Relaxed surfaces of NiCu2In6 (P-3m1)

Miller indices refer to the conventional cell with roughly a = 4.4 Å, c = 10.8 Å. A slab's termination, or an adsorbate's site, needn't be the most stable one. Unless it was free, the lattice is the bulk crystal's, which may come from another functional.

A (0001) slab (2 Cu, 6 In and 1 Ni atoms), relaxed in r2SCAN:
9
Lattice="4.4058 0 0 -2.2029 3.8155 0 0 0 23.3614" pbc="T T F"
In 0 2.544 7.073
Cu 2.203 1.272 8.028
In 0 0 9.015
In 2.203 1.272 10.809
Ni 0 0 11.681
In 0 2.544 12.553
In 0 0 14.347
Cu 0 2.544 15.333
In 2.203 1.272 16.288

A (0001) slab with CO2H added as an adsorbate (1 C, 6 Cu, 1 H, 18 In, 3 Ni and 2 O atoms), relaxed in r2SCAN with the first 15 atoms held:
31
Lattice="0 7.631 0 -6.6086 3.8155 0 0 0 23.3614" pbc="T T F"
In -4.406 2.544 5.823
In 0 2.544 5.823
In -2.203 6.359 5.823
Cu -2.203 1.272 6.778
Cu -4.406 5.087 6.778
Cu 0 5.087 6.778
In 0 0 7.765
In -2.203 3.816 7.765
In -4.406 7.631 7.765
In -2.203 1.272 9.559
In -4.406 5.087 9.559
In 0 5.087 9.559
Ni 0 0 10.431
Ni -2.203 3.816 10.431
Ni -4.406 7.631 10.431
In -4.413 10.171 11.234
In -0.002 2.546 11.277
In -2.202 6.356 11.277
In -2.314 3.75 13.066
In -6.479 3.802 13.069
In -4.351 7.751 13.07
Cu -6.583 6.346 13.99
Cu -2.201 6.387 13.99
Cu -4.305 2.601 14.447
In -0.103 5.027 14.714
In -2.032 1.202 14.976
In -4.381 5.268 14.972
C -4.735 9.982 16.346
O -5.776 9.382 16.706
O -3.953 2.802 17.342
H -4.381 2.555 18.182

A (0001) slab with CO2H added as an adsorbate (1 C, 6 Cu, 1 H, 18 In, 3 Ni and 2 O atoms), relaxed in r2SCAN with the first 15 atoms held:
31
Lattice="0 7.631 0 -6.6086 3.8155 0 0 0 23.3614" pbc="T T F"
In -4.406 2.544 5.823
In 0 2.544 5.823
In -2.203 6.359 5.823
Cu -2.203 1.272 6.778
Cu -4.406 5.087 6.778
Cu 0 5.087 6.778
In 0 0 7.765
In -2.203 3.816 7.765
In -4.406 7.631 7.765
In -2.203 1.272 9.559
In -4.406 5.087 9.559
In 0 5.087 9.559
Ni 0 0 10.431
Ni -2.203 3.816 10.431
Ni -4.406 7.631 10.431
In -2.204 6.361 11.243
In -4.404 2.546 11.255
In 0 2.536 11.26
In -2.187 3.826 13.097
In -4.426 7.643 13.096
In 0.001 7.611 13.095
Cu -0.002 2.521 13.998
Cu -4.373 2.557 13.991
Cu -2.237 6.372 13.961
In -0.002 5.086 14.846
In -4.416 5.087 14.962
In -2.187 8.885 14.966
C -0.049 5.534 17.041
O -0.431 6.57 17.523
O -6.189 8.329 17.799
H -6.234 8.616 18.73

A (0001) slab (6 Cu, 18 In and 3 Ni atoms), relaxed in r2SCAN with the first 15 atoms held:
27
Lattice="0 7.631 0 -6.6086 3.8155 0 0 0 23.3614" pbc="T T F"
In -4.406 2.544 5.823
In 0 2.544 5.823
In -2.203 6.359 5.823
Cu -2.203 1.272 6.778
Cu -4.406 5.087 6.778
Cu 0 5.087 6.778
In 0 0 7.765
In -2.203 3.816 7.765
In -4.406 7.631 7.765
In -2.203 1.272 9.559
In -4.406 5.087 9.559
In 0 5.087 9.559
Ni 0 0 10.431
Ni -2.203 3.816 10.431
Ni -4.406 7.631 10.431
In -4.404 2.545 11.3
In 0 2.542 11.298
In -2.204 6.36 11.298
In -2.2 3.816 13.088
In -4.407 7.632 13.089
In -0.001 7.629 13.088
Cu -4.405 2.543 14.066
Cu 0 2.542 14.062
Cu -2.203 6.36 14.062
In -2.203 1.272 14.999
In -4.405 5.085 14.995
In -6.607 8.903 14.997

A (0001) slab with CO2H added as an adsorbate (1 C, 6 Cu, 1 H, 18 In, 3 Ni and 2 O atoms), relaxed in r2SCAN with the first 15 atoms held:
31
Lattice="0 7.631 0 -6.6086 3.8155 0 0 0 23.3614" pbc="T T F"
In -4.406 2.544 5.823
In 0 2.544 5.823
In -2.203 6.359 5.823
Cu -2.203 1.272 6.778
Cu -4.406 5.087 6.778
Cu 0 5.087 6.778
In 0 0 7.765
In -2.203 3.816 7.765
In -4.406 7.631 7.765
In -2.203 1.272 9.559
In -4.406 5.087 9.559
In 0 5.087 9.559
Ni 0 0 10.431
Ni -2.203 3.816 10.431
Ni -4.406 7.631 10.431
In -4.403 2.546 11.276
In -6.598 6.353 11.252
In -2.204 6.354 11.274
In -0.035 0.079 13.062
In -2.102 3.756 13.107
In -4.489 7.621 13.062
Cu -2.174 6.366 13.988
Cu -4.397 10.146 13.989
Cu -0.008 2.548 14.227
In -4.32 5.037 14.702
In -2.356 8.801 15.02
In -6.598 9.084 15.013
O -0.049 2.573 16.359
O -4.748 5.29 16.834
C -5.806 5.901 17.142
H -5.997 6.015 18.22

A (0001) slab with CO2H added as an adsorbate (1 C, 6 Cu, 1 H, 18 In, 3 Ni and 2 O atoms), relaxed in r2SCAN with the first 15 atoms held:
31
Lattice="0 7.631 0 -6.6086 3.8155 0 0 0 23.3614" pbc="T T F"
In -4.406 2.544 5.823
In 0 2.544 5.823
In -2.203 6.359 5.823
Cu -2.203 1.272 6.778
Cu -4.406 5.087 6.778
Cu 0 5.087 6.778
In 0 0 7.765
In -2.203 3.816 7.765
In -4.406 7.631 7.765
In -2.203 1.272 9.559
In -4.406 5.087 9.559
In 0 5.087 9.559
Ni 0 0 10.431
Ni -2.203 3.816 10.431
Ni -4.406 7.631 10.431
In -4.415 2.549 11.16
In -6.6 6.361 11.26
In -2.2 6.351 11.26
In -0.034 0.019 13.057
In -2.17 3.785 13.105
In -4.363 7.618 13.105
Cu -4.344 2.508 13.811
Cu -2.22 6.339 14.045
Cu -6.6 6.384 14.045
In -4.457 4.981 14.816
In -6.542 9 14.816
In -2.162 1.248 15.034
O -4.851 4.116 16.826
O -5.99 9.774 16.826
C -5.404 3.12 17.357
H -5.368 3.099 18.459

A (01-11) slab (6 Cu, 18 In and 3 Ni atoms), relaxed in r2SCAN:
27
Lattice="4.4058 0 0 -2.2029 11.513 0 0 0 23.3734" pbc="T T F"
In 2.206 6.402 7.172
In 0.002 2.452 7.32
In 0.002 10.322 7.294
Cu 0.003 7.675 8.043
Cu 2.207 3.828 8.078
Ni -2.199 11.504 8.175
In 0.005 5.103 8.921
In 2.207 8.989 8.907
In 2.207 1.246 9.019
In 0.001 7.671 10.744
In 0.003 0.018 10.792
In 2.205 3.78 10.799
Ni 2.203 1.264 11.687
Cu 0.001 5.117 11.677
Cu 2.202 8.925 11.696
In -0.003 2.511 12.581
In 2.202 6.371 12.63
In -0.002 10.262 12.574
In 2.199 1.283 14.355
In -0.004 5.053 14.467
In 2.198 8.939 14.453
Ni -0.003 2.538 15.198
Cu 2.2 6.367 15.33
Cu -0.004 10.214 15.295
In -0.002 0.077 16.054
In 2.201 3.72 16.079
In -0.003 7.639 16.201

A (01-11) slab with CO2H added as an adsorbate (1 C, 12 Cu, 1 H, 36 In, 6 Ni and 2 O atoms), relaxed in r2SCAN with the first 30 atoms held:
58
Lattice="8.8115 0 0 -2.2029 11.513 0 0 0 23.3734" pbc="T T F"
In 2.206 6.402 5.922
In 6.612 6.402 5.922
In 0.002 10.322 6.044
In 4.408 10.322 6.044
In 0.002 2.452 6.07
In 4.407 2.452 6.07
Cu 2.207 3.828 6.828
Cu 6.613 3.828 6.828
Cu 0.003 7.675 6.793
Cu 4.409 7.675 6.793
Ni -2.199 11.504 6.925
Ni 2.206 11.504 6.925
In 0.005 5.103 7.671
In 4.411 5.103 7.671
In 2.207 8.989 7.657
In 6.612 8.989 7.657
In 2.207 1.246 7.769
In 6.612 1.246 7.769
In 0.003 0.018 9.542
In 4.409 0.018 9.542
In 2.205 3.78 9.549
In 6.611 3.78 9.549
In 0.001 7.671 9.494
In 4.407 7.671 9.494
Ni 2.203 1.264 10.437
Ni 6.609 1.264 10.437
Cu 0.001 5.117 10.427
Cu 4.407 5.117 10.427
Cu 2.202 8.925 10.446
Cu 6.607 8.925 10.446
In 4.404 2.496 11.336
In 0.003 10.265 11.31
In 4.399 10.267 11.311
In -0.002 2.523 11.412
In 6.626 6.346 11.355
In 2.183 6.375 11.373
In 2.176 1.317 13.136
In 6.633 1.318 13.133
In 4.404 5.129 13.131
In -0.002 5.093 13.215
In 2.206 8.936 13.195
In 6.605 8.869 13.155
Ni 4.404 2.553 13.947
Cu 0.015 10.203 14.011
Cu 4.39 10.201 14.013
Cu 2.199 6.399 14.083
Cu 6.609 6.382 14.098
Ni -0.002 2.599 14.217
In 6.609 11.441 14.694
In 4.408 0.085 14.765
In 2.294 3.821 14.792
In 6.516 3.811 14.797
In 4.401 7.644 15.024
In 0.008 7.653 15.019
C -0.001 2.289 16.082
O 0.002 1.137 16.594
O -0.002 3.3 16.99
H -0.001 2.888 17.872

A (01-11) slab with CO2H added as an adsorbate (1 C, 12 Cu, 1 H, 36 In, 6 Ni and 2 O atoms), relaxed in r2SCAN with the first 30 atoms held:
58
Lattice="8.8115 0 0 -2.2029 11.513 0 0 0 23.3734" pbc="T T F"
In 2.206 6.402 5.922
In 6.612 6.402 5.922
In 0.002 10.322 6.044
In 4.408 10.322 6.044
In 0.002 2.452 6.07
In 4.407 2.452 6.07
Cu 2.207 3.828 6.828
Cu 6.613 3.828 6.828
Cu 0.003 7.675 6.793
Cu 4.409 7.675 6.793
Ni -2.199 11.504 6.925
Ni 2.206 11.504 6.925
In 0.005 5.103 7.671
In 4.411 5.103 7.671
In 2.207 8.989 7.657
In 6.612 8.989 7.657
In 2.207 1.246 7.769
In 6.612 1.246 7.769
In 0.003 0.018 9.542
In 4.409 0.018 9.542
In 2.205 3.78 9.549
In 6.611 3.78 9.549
In 0.001 7.671 9.494
In 4.407 7.671 9.494
Ni 2.203 1.264 10.437
Ni 6.609 1.264 10.437
Cu 0.001 5.117 10.427
Cu 4.407 5.117 10.427
Cu 2.202 8.925 10.446
Cu 6.607 8.925 10.446
In -0.043 2.518 11.317
In 4.43 2.503 11.302
In -0.004 10.265 11.322
In 2.2 6.376 11.387
In 6.61 6.368 11.382
In 4.417 10.265 11.411
In 2.195 1.395 13.021
In 6.595 1.264 13.145
In 0.019 5.039 13.208
In 4.397 5.009 13.15
In 6.63 8.925 13.204
In 2.247 8.966 13.214
Ni 4.413 2.543 13.942
Ni -0.008 2.542 13.957
Cu 0.018 10.17 14.033
Cu 2.205 6.349 14.083
Cu 6.638 6.34 14.076
Cu 4.477 10.171 14.27
In 0.133 0.11 14.756
In 4.248 0.144 14.798
In 6.604 3.726 14.848
In 2.22 3.718 14.908
In 4.427 7.495 14.892
In 0.027 7.607 14.954
C 4.182 10.42 16.195
O 3.17 10.989 16.659
O 5.073 9.984 17.11
H 4.725 10.224 17.989

A (01-11) slab with CO2H added as an adsorbate (1 C, 12 Cu, 1 H, 36 In, 6 Ni and 2 O atoms), relaxed in r2SCAN with the first 30 atoms held:
58
Lattice="8.8115 0 0 -2.2029 11.513 0 0 0 23.3734" pbc="T T F"
In 2.206 6.402 5.922
In 6.612 6.402 5.922
In 0.002 10.322 6.044
In 4.408 10.322 6.044
In 0.002 2.452 6.07
In 4.407 2.452 6.07
Cu 2.207 3.828 6.828
Cu 6.613 3.828 6.828
Cu 0.003 7.675 6.793
Cu 4.409 7.675 6.793
Ni -2.199 11.504 6.925
Ni 2.206 11.504 6.925
In 0.005 5.103 7.671
In 4.411 5.103 7.671
In 2.207 8.989 7.657
In 6.612 8.989 7.657
In 2.207 1.246 7.769
In 6.612 1.246 7.769
In 0.003 0.018 9.542
In 4.409 0.018 9.542
In 2.205 3.78 9.549
In 6.611 3.78 9.549
In 0.001 7.671 9.494
In 4.407 7.671 9.494
Ni 2.203 1.264 10.437
Ni 6.609 1.264 10.437
Cu 0.001 5.117 10.427
Cu 4.407 5.117 10.427
Cu 2.202 8.925 10.446
Cu 6.607 8.925 10.446
In 2.204 6.355 11.234
In 0 2.498 11.323
In 4.405 2.495 11.324
In 0.001 10.272 11.293
In 4.406 10.278 11.295
In 6.611 6.371 11.386
In 2.201 1.284 13.107
In 6.608 1.304 13.11
In -0.033 5.045 13.208
In 4.443 5.043 13.205
In 2.202 8.954 13.151
In 6.608 8.95 13.275
Cu 2.205 6.311 13.83
Ni -0.005 2.54 13.949
Ni 4.41 2.535 13.948
Cu 0.008 10.219 14.014
Cu 4.397 10.223 14.009
Cu 6.608 6.391 14.135
In 0 0.09 14.792
In 4.409 0.078 14.792
In 2.209 3.726 14.79
In 6.611 3.721 14.881
In 0.12 7.624 14.861
In 4.292 7.623 14.862
O 1.063 7.597 16.883
O 3.343 7.602 16.881
C 2.203 7.581 17.412
H 2.204 7.546 18.515

A (01-11) slab with CO2H added as an adsorbate (1 C, 12 Cu, 1 H, 36 In, 6 Ni and 2 O atoms), relaxed in r2SCAN with the first 30 atoms held:
58
Lattice="8.8115 0 0 -2.2029 11.513 0 0 0 23.3734" pbc="T T F"
In 2.206 6.402 5.922
In 6.612 6.402 5.922
In 0.002 10.322 6.044
In 4.408 10.322 6.044
In 0.002 2.452 6.07
In 4.407 2.452 6.07
Cu 2.207 3.828 6.828
Cu 6.613 3.828 6.828
Cu 0.003 7.675 6.793
Cu 4.409 7.675 6.793
Ni -2.199 11.504 6.925
Ni 2.206 11.504 6.925
In 0.005 5.103 7.671
In 4.411 5.103 7.671
In 2.207 8.989 7.657
In 6.612 8.989 7.657
In 2.207 1.246 7.769
In 6.612 1.246 7.769
In 0.003 0.018 9.542
In 4.409 0.018 9.542
In 2.205 3.78 9.549
In 6.611 3.78 9.549
In 0.001 7.671 9.494
In 4.407 7.671 9.494
Ni 2.203 1.264 10.437
Ni 6.609 1.264 10.437
Cu 0.001 5.117 10.427
Cu 4.407 5.117 10.427
Cu 2.202 8.925 10.446
Cu 6.607 8.925 10.446
In 4.408 2.5 11.306
In 2.179 6.376 11.339
In -0.005 10.266 11.329
In 4.406 10.272 11.327
In 0.003 2.508 11.394
In 6.634 6.361 11.37
In 2.202 1.323 13.134
In 6.625 1.335 13.129
In 4.378 5.14 13.117
In -0.006 5.059 13.221
In 2.214 8.93 13.188
In 6.602 8.87 13.163
Ni 4.416 2.544 13.914
Cu 2.192 6.402 14.041
Cu 0.014 10.193 14.036
Cu 4.398 10.19 14.033
Ni 0.015 2.554 14.106
Cu 6.611 6.377 14.117
In 6.61 11.465 14.67
In 4.42 0.071 14.751
In 2.308 3.808 14.769
In 6.459 3.828 14.82
In 0.01 7.641 15.001
In 4.398 7.628 15.037
O -0.316 2.716 16.121
O 1.609 3.62 16.868
C 0.452 3.164 17.021
H 0.057 3.145 18.047

A (01-11) slab with CO2H added as an adsorbate (1 C, 12 Cu, 1 H, 36 In, 6 Ni and 2 O atoms), relaxed in r2SCAN with the first 30 atoms held:
58
Lattice="8.8115 0 0 -2.2029 11.513 0 0 0 23.3734" pbc="T T F"
In 2.206 6.402 5.922
In 6.612 6.402 5.922
In 0.002 10.322 6.044
In 4.408 10.322 6.044
In 0.002 2.452 6.07
In 4.407 2.452 6.07
Cu 2.207 3.828 6.828
Cu 6.613 3.828 6.828
Cu 0.003 7.675 6.793
Cu 4.409 7.675 6.793
Ni -2.199 11.504 6.925
Ni 2.206 11.504 6.925
In 0.005 5.103 7.671
In 4.411 5.103 7.671
In 2.207 8.989 7.657
In 6.612 8.989 7.657
In 2.207 1.246 7.769
In 6.612 1.246 7.769
In 0.003 0.018 9.542
In 4.409 0.018 9.542
In 2.205 3.78 9.549
In 6.611 3.78 9.549
In 0.001 7.671 9.494
In 4.407 7.671 9.494
Ni 2.203 1.264 10.437
Ni 6.609 1.264 10.437
Cu 0.001 5.117 10.427
Cu 4.407 5.117 10.427
Cu 2.202 8.925 10.446
Cu 6.607 8.925 10.446
In 0.025 2.508 11.316
In 4.376 2.521 11.292
In -0.001 10.265 11.347
In 4.413 10.258 11.322
In 2.202 6.371 11.389
In 6.612 6.375 11.385
In 6.589 1.374 13.039
In 2.211 1.277 13.126
In -0.001 5.014 13.172
In 4.423 5.048 13.189
In 2.21 8.935 13.23
In 6.641 8.947 13.215
Ni 4.406 2.547 13.917
Ni 0.017 2.532 13.963
Cu 4.429 10.173 14.041
Cu 2.228 6.341 14.082
Cu 6.61 6.348 14.078
Cu 0.032 10.207 14.111
In 4.515 0.095 14.758
In 8.683 0.12 14.792
In 2.221 3.734 14.841
In 6.616 3.722 14.884
In 0.015 7.513 14.924
In 4.427 7.603 14.97
O -0.424 10.636 16.176
O 1.586 11.388 16.854
C 0.391 11.061 17.043
H 0.013 11.148 18.073
